Relaxed structures: Rh(111) on BeO(10−10) (wurtzite structure)

The metal film is strained to fit the substrate, and the learned potential PET-MAD placed it. DFT then relaxed the substrate's upper half and the film's two nearest planes, with the rest of the film rigid.

The interface (40 Be, 40 O and 40 Rh atoms), relaxed in r2SCAN+rVV10:
120
Lattice="-5.3734 4.3624 0 -2.6867 -8.7249 0 0 0 27.6509" pbc="T T F"
O -2.688 -6.672 5.5
O -5.374 -2.309 5.5
O -2.688 -2.309 5.5
O -5.374 2.053 5.5
O -2.688 2.053 5.5
Be -5.374 -5.204 5.75
Be -2.687 -5.204 5.75
Be -5.374 -0.842 5.75
Be -2.687 -0.842 5.75
Be -5.374 3.52 5.75
Be -4.031 -7.23 6.079
Be -6.717 -2.868 6.079
Be -4.031 -2.868 6.079
Be -1.344 -2.868 6.079
Be -4.031 1.495 6.079
O -6.718 -4.514 6.15
O -4.031 -4.514 6.15
O -6.718 -0.152 6.15
O -4.031 -0.152 6.15
O -1.344 -0.152 6.15
O -4.03 -7.072 7.819
Be -6.717 -4.317 7.84
Be -4.03 -4.317 7.84
Be -1.344 -4.317 7.84
O -6.717 -2.709 7.819
O -4.03 -2.709 7.819
O -1.343 -2.709 7.819
Be -4.03 0.046 7.84
Be -1.344 0.046 7.84
O -4.03 1.653 7.819
Be -5.373 -6.539 8.544
Be -2.687 -6.539 8.544
O -5.373 -4.891 8.544
O -2.687 -4.891 8.544
Be -5.373 -2.176 8.544
Be -2.687 -2.176 8.544
O -5.373 -0.529 8.544
O -2.687 -0.529 8.544
Be -5.373 2.186 8.544
O -5.373 3.834 8.544
Be -2.687 -8.714 10.13
O -2.682 -7.078 10.131
Be -5.373 -4.355 10.133
Be -2.686 -4.357 10.137
O -5.372 -2.713 10.139
O -2.692 -2.713 10.133
Be -5.373 0.011 10.135
Be -2.689 0.014 10.132
O -5.376 1.65 10.13
O -2.686 1.647 10.125
Be -4.027 -6.537 10.841
O -6.722 -4.895 10.839
O -4.03 -4.907 10.835
Be -4.033 -2.154 10.847
Be -1.349 -2.158 10.833
Be -4.025 2.199 10.833
Be -6.718 -2.163 10.852
O -6.708 -0.531 10.856
O -4.028 -0.52 10.865
O -1.349 -0.522 10.852
O -4.02 -6.707 12.508
Be -4.029 -5.053 12.515
Be -6.705 -5.049 12.52
O -6.722 -2.321 12.529
O -4.039 -2.3 12.524
O -1.358 -2.318 12.487
Be -6.722 -0.667 12.547
Be -1.347 -0.681 12.528
O -4.012 2.034 12.491
Be -4.032 -0.662 12.554
Be -2.684 -7.327 13.136
O -5.371 -4.474 13.107
O -2.698 -4.476 13.118
Be -5.374 -2.951 13.075
Be -2.697 -2.948 13.079
Be -2.676 1.438 13.136
Be -5.377 1.468 13.062
O -5.366 -0.068 13.184
O -2.68 -0.119 13.201
O -5.372 4.195 13.172
Rh -2.653 -0.219 15.42
Rh -5.102 0.611 15.395
Rh -5.587 3.298 15.41
Rh -3.461 -7.178 15.598
Rh -3.985 -4.583 15.564
Rh -6.401 -3.707 15.592
Rh -2.12 -2.824 15.603
Rh -4.528 -1.974 15.596
Rh -6.96 -1.101 15.607
Rh -3.193 2.39 15.6
Rh -1.169 0.071 17.743
Rh -3.588 0.944 17.721
Rh -5.981 1.84 17.664
Rh -4.402 -6.021 17.779
Rh -6.81 -5.156 17.791
Rh -2.507 -4.271 17.785
Rh -4.926 -3.407 17.772
Rh -7.354 -2.545 17.766
Rh -3.039 -1.654 17.755
Rh -5.47 -0.792 17.779
Rh -2.929 -5.732 19.956
Rh -5.347 -4.859 19.956
Rh -7.765 -3.987 19.956
Rh -3.466 -3.114 19.956
Rh -5.884 -2.242 19.956
Rh -1.586 -1.369 19.956
Rh -4.004 -0.497 19.956
Rh -6.422 0.375 19.956
Rh -2.123 1.248 19.956
Rh -4.541 2.12 19.956
Rh -3.377 -7.186 22.143
Rh -3.914 -4.569 22.143
Rh -6.332 -3.696 22.143
Rh -2.034 -2.824 22.143
Rh -4.452 -1.951 22.143
Rh -6.87 -1.079 22.143
Rh -2.571 -0.206 22.143
Rh -4.989 0.666 22.143
Rh -3.108 2.411 22.143
Rh -5.526 3.284 22.143

The substrate's slab alone (40 Be and 40 O atoms), relaxed in r2SCAN+rVV10:
80
Lattice="-5.3734 4.3624 0 -2.6867 -8.7249 0 0 0 27.6509" pbc="T T F"
O -2.688 -6.672 5.5
O -5.374 -2.309 5.5
O -2.688 -2.309 5.5
O -5.374 2.053 5.5
O -2.688 2.053 5.5
Be -5.374 -5.204 5.75
Be -2.687 -5.204 5.75
Be -5.374 -0.842 5.75
Be -2.687 -0.842 5.75
Be -5.374 3.52 5.75
Be -4.031 -7.23 6.079
Be -6.717 -2.868 6.079
Be -4.031 -2.868 6.079
Be -1.344 -2.868 6.079
Be -4.031 1.495 6.079
O -6.718 -4.514 6.15
O -4.031 -4.514 6.15
O -6.718 -0.152 6.15
O -4.031 -0.152 6.15
O -1.344 -0.152 6.15
O -4.03 -7.072 7.819
Be -6.717 -4.317 7.84
Be -4.03 -4.317 7.84
Be -1.344 -4.317 7.84
O -6.717 -2.709 7.819
O -4.03 -2.709 7.819
O -1.343 -2.709 7.819
Be -4.03 0.046 7.84
Be -1.344 0.046 7.84
O -4.03 1.653 7.819
Be -5.373 -6.539 8.544
Be -2.687 -6.539 8.544
O -5.373 -4.891 8.544
O -2.687 -4.891 8.544
Be -5.373 -2.176 8.544
Be -2.687 -2.176 8.544
O -5.373 -0.529 8.544
O -2.687 -0.529 8.544
Be -5.373 2.186 8.544
O -5.373 3.834 8.544
Be -2.689 -8.721 10.136
O -2.689 -7.074 10.136
Be -5.376 -4.358 10.136
Be -2.689 -4.358 10.136
O -5.376 -2.712 10.136
O -2.689 -2.712 10.136
Be -5.376 0.004 10.136
Be -2.689 0.004 10.136
O -5.376 1.651 10.136
O -2.689 1.651 10.136
Be -4.033 -6.5 10.828
O -6.719 -4.894 10.846
O -4.033 -4.894 10.846
Be -6.72 -2.138 10.828
Be -4.033 -2.138 10.828
Be -1.346 -2.138 10.828
O -6.719 -0.531 10.846
O -4.033 -0.531 10.846
O -1.346 -0.531 10.846
Be -4.033 2.225 10.828
O -4.034 -6.698 12.523
O -6.72 -2.336 12.523
O -4.034 -2.336 12.523
O -1.347 -2.336 12.523
O -4.034 2.026 12.523
Be -6.721 -5.054 12.601
Be -4.034 -5.054 12.601
Be -6.721 -0.692 12.601
Be -4.034 -0.692 12.601
Be -1.347 -0.692 12.601
Be -2.69 -7.39 12.916
Be -5.377 -3.027 12.916
Be -2.69 -3.027 12.916
Be -5.377 1.335 12.916
Be -2.69 1.335 12.916
O -5.377 -4.493 13.167
O -2.69 -4.493 13.167
O -5.377 -0.131 13.167
O -2.69 -0.131 13.167
O -5.377 4.232 13.167

The strained film alone (40 Rh atoms), relaxed in r2SCAN+rVV10:
40
Lattice="-5.3734 4.3624 0 -2.6867 -8.7249 0 0 0 27.6509" pbc="T T F"
Rh -3.777 -7.362 15.394
Rh -1.897 -5.617 15.394
Rh -4.315 -4.745 15.394
Rh -6.732 -3.872 15.394
Rh -2.434 -3 15.394
Rh -4.852 -2.127 15.394
Rh -0.553 -1.255 15.394
Rh -2.971 -0.382 15.394
Rh -5.389 0.49 15.394
Rh -3.509 2.235 15.394
Rh -2.31 -7.068 17.596
Rh -4.728 -6.195 17.596
Rh -2.848 -4.45 17.596
Rh -5.266 -3.578 17.596
Rh -0.967 -2.705 17.596
Rh -3.385 -1.833 17.596
Rh -5.803 -0.96 17.596
Rh -1.504 -0.088 17.596
Rh -3.922 0.785 17.596
Rh -4.46 3.402 17.596
Rh -2.726 -8.515 19.79
Rh -3.263 -5.898 19.79
Rh -5.681 -5.025 19.79
Rh -1.382 -4.153 19.79
Rh -3.8 -3.28 19.79
Rh -6.218 -2.408 19.79
Rh -1.919 -1.535 19.79
Rh -4.338 -0.663 19.79
Rh -2.457 1.082 19.79
Rh -4.875 1.954 19.79
Rh -3.711 -7.352 21.977
Rh -1.83 -5.607 21.977
Rh -4.248 -4.735 21.977
Rh -6.666 -3.862 21.977
Rh -2.367 -2.99 21.977
Rh -4.785 -2.117 21.977
Rh -0.487 -1.245 21.977
Rh -2.905 -0.372 21.977
Rh -5.323 0.5 21.977
Rh -3.442 2.245 21.977
